Relaxed surfaces of LiSn2O6H3 (Cm)

Miller indices refer to the conventional cell with roughly a = 5.5 Å, b = 9.5 Å, c = 5.0 Å, beta = 111.9°. A slab's termination, or an adsorbate's site, needn't be the most stable one. Unless it was free, the lattice is the bulk crystal's, which may come from another functional.

A (001) slab (9 H, 3 Li, 18 O and 6 Sn atoms), relaxed in r2SCAN+rVV10 with the first 12 atoms held:
36
Lattice="5.4782 0 0 2.7342 4.7471 0 0 0 27.7043" pbc="T T F"
H 5.467 0.02 11.752
O 5.432 0.08 12.78
O 2.627 1.553 12.826
O 5.556 3.246 12.826
Sn 3.607 0.078 13.832
Sn 6.344 1.66 13.832
Li 3.655 3.155 13.809
O 1.809 0.118 14.92
O 4.602 1.515 14.869
O 7.207 3.238 14.92
H 1.827 0.124 15.952
H 7.193 3.226 15.952
H 3.486 3.447 7.105
O 3.522 3.385 8.066
O 3.478 0.115 8.192
O 6.377 1.791 8.192
Li 4.497 1.697 8.876
Sn 1.716 0.242 9.146
Sn 7.147 3.381 9.146
O 2.604 1.812 10.235
O 5.343 3.394 10.235
O 2.758 4.707 10.284
H 2.645 1.791 11.221
H 5.34 3.349 11.221
H 4.581 1.552 15.944
O 4.534 1.634 17.342
O 1.906 0.097 17.454
O 7.177 3.144 17.454
Sn 2.761 1.674 18.383
Sn 5.384 3.19 18.383
Li 2.75 4.719 18.367
O 3.567 0.02 19.55
O 6.415 1.666 19.55
O 3.711 3.057 19.499
H 3.456 0.062 20.503
H 6.434 1.783 20.503

A (010) slab (9 H, 3 Li, 18 O and 6 Sn atoms), relaxed in r2SCAN+rVV10:
36
Lattice="4.9693 0 0 -2.042 5.0886 0 0 0 27.1483" pbc="T T F"
O -0.247 3.85 6.118
H 0.377 4.495 6.54
O 3.645 0.611 7.2
Sn -0.784 2.415 7.283
H 1.891 2.775 8.791
O 2.86 3.153 8.76
Li 2.461 5.078 8.776
O 0.465 2.409 8.867
Sn -0.82 2.697 10.411
H 2.474 0.088 10.51
O 3.825 0.683 10.518
O -0.505 4.753 10.509
O 2.793 3.203 11.839
H 1.451 2.588 11.934
Sn 0.149 0.127 11.99
O 0.489 2.208 11.975
H 2.819 0.248 13.574
O 3.796 0.57 13.574
Li -0.905 2.763 13.574
O -0.664 4.887 13.574
Sn 0.149 0.127 15.158
O 0.489 2.208 15.174
H 1.451 2.588 15.214
O 2.793 3.203 15.309
H 2.474 0.088 16.638
O 3.825 0.683 16.63
O -0.505 4.753 16.64
Sn -0.82 2.697 16.738
O 0.465 2.409 18.281
H 1.891 2.775 18.357
O 2.86 3.153 18.388
Li 2.461 5.078 18.373
O 3.645 0.611 19.948
Sn -0.784 2.415 19.866
H 0.377 4.495 20.608
O -0.247 3.85 21.03

A (13-1) slab (15 H, 5 Li, 30 O and 10 Sn atoms), relaxed in r2SCAN+rVV10 with the first 16 atoms held:
60
Lattice="5.8706 0 0 -0.7816 8.0151 0 0 0 25.5652" pbc="T T F"
O -0.17 3.804 10.702
O 1.601 6.559 10.779
O 0.445 1.713 12.238
O 3.762 6.885 12.308
O 2.065 4.266 12.379
Li 4.311 1.042 12.73
H 4.575 6.361 12.67
H 1.543 0.889 12.842
Sn 0.092 3.638 12.785
H 2.878 3.764 12.771
Sn 1.789 6.31 12.785
O -0.095 5.627 13.15
O 2.308 0.332 13.251
O 4.079 3.086 13.327
O 2.142 6.255 14.787
O 0.369 3.413 14.857
H 0.157 5.291 7.023
O 5.256 5.895 6.961
O 2.069 0.673 7.053
H 2.863 0.162 7.375
O 3.906 3.177 7.425
O 1.713 4.47 7.463
H 4.776 2.684 7.745
Li -0.454 7.779 7.651
Sn 1.98 2.507 7.765
Sn 3.574 5.222 7.769
O 0.049 2.038 8.229
O 3.182 7.177 8.158
O 2.121 2.414 9.825
O 3.769 5.103 9.779
O -0.396 7.734 9.837
Sn 0.12 1.765 10.237
H 2.95 1.866 10.179
Sn 3.465 7.114 10.182
H 0.416 7.228 10.246
H 4.898 4.341 10.322
Li 1.945 4.461 10.395
O 4.093 1.103 10.567
O 4.515 0.795 14.935
Li 0.059 5.628 15.137
H 1.186 2.894 15.22
Sn 2.55 0.163 15.349
H 5.338 0.262 15.269
Sn 4.271 2.834 15.358
H 3.27 5.46 15.365
O 2.372 2.16 15.703
O 4.05 4.906 15.757
O -0.142 7.562 15.773
O 4.685 2.846 17.332
O 1.921 7.941 17.414
Sn 4.263 4.759 17.839
Sn -0.092 7.422 17.793
H 2.759 7.392 17.767
Li 2.337 2.178 17.851
O 0.285 5.46 18.065
O 3.9 6.739 18.137
H -0.131 1.771 18.165
O 0.655 1.258 18.483
H 1.798 4.632 18.51
O 2.567 4.019 18.554

A (100) slab (15 H, 5 Li, 30 O and 10 Sn atoms), relaxed in r2SCAN+rVV10 with the first 16 atoms held:
60
Lattice="4.9693 0 0 0 9.4857 0 0 0 25.4487" pbc="T T F"
O 0.767 3.052 10.676
O 0.767 6.434 10.676
O 2.401 1.625 12.229
O 2.401 7.86 12.229
O 2.284 4.743 12.384
H 3.358 1.644 12.616
H 3.358 7.842 12.616
Sn 1.043 3.162 12.691
Sn 1.043 6.324 12.691
Li 0.984 0 12.776
H 3.716 4.743 12.827
O 4.697 4.743 13.145
O 4.716 1.691 13.22
O 4.716 7.794 13.22
O 1.38 3.118 14.773
O 1.38 6.368 14.773
O 4.403 1.658 7.038
O 4.403 7.828 7.038
H 0.388 1.739 7.305
O 2.1 4.743 7.274
H 0.388 7.746 7.305
H 1.061 4.743 7.39
O 4.603 4.743 7.542
Li 3.453 0 7.62
Sn 3.361 3.165 7.776
Sn 3.361 6.321 7.776
O 1.861 1.84 8.109
O 1.861 7.646 8.109
O 3.393 0 9.787
O 3.438 3.165 9.813
O 3.438 6.321 9.813
Sn 2.149 1.582 10.107
Sn 2.149 7.904 10.107
H 4.813 0 10.207
H 4.755 3.09 10.298
H 4.755 6.396 10.298
O 0.831 0 10.516
Li 2.469 4.743 10.467
O 1.254 0 14.918
H 2.369 3.144 15.123
Li 4.82 4.743 15.128
H 2.369 6.341 15.123
H 2.678 0 15.329
Sn 0.038 1.59 15.298
Sn 0.038 7.896 15.298
O 3.697 3.16 15.626
O 3.697 6.326 15.626
O 3.658 0 15.655
O 0.269 1.779 17.315
O 0.269 7.707 17.315
Sn 3.768 3.149 17.65
Sn 3.768 6.337 17.65
O 2.428 4.743 17.805
Li 3.713 0 17.86
H 1.413 4.743 17.937
H 1.753 1.735 18.109
O 4.919 4.743 18.098
H 1.753 7.75 18.109
O 2.7 1.677 18.411
O 2.7 7.809 18.411
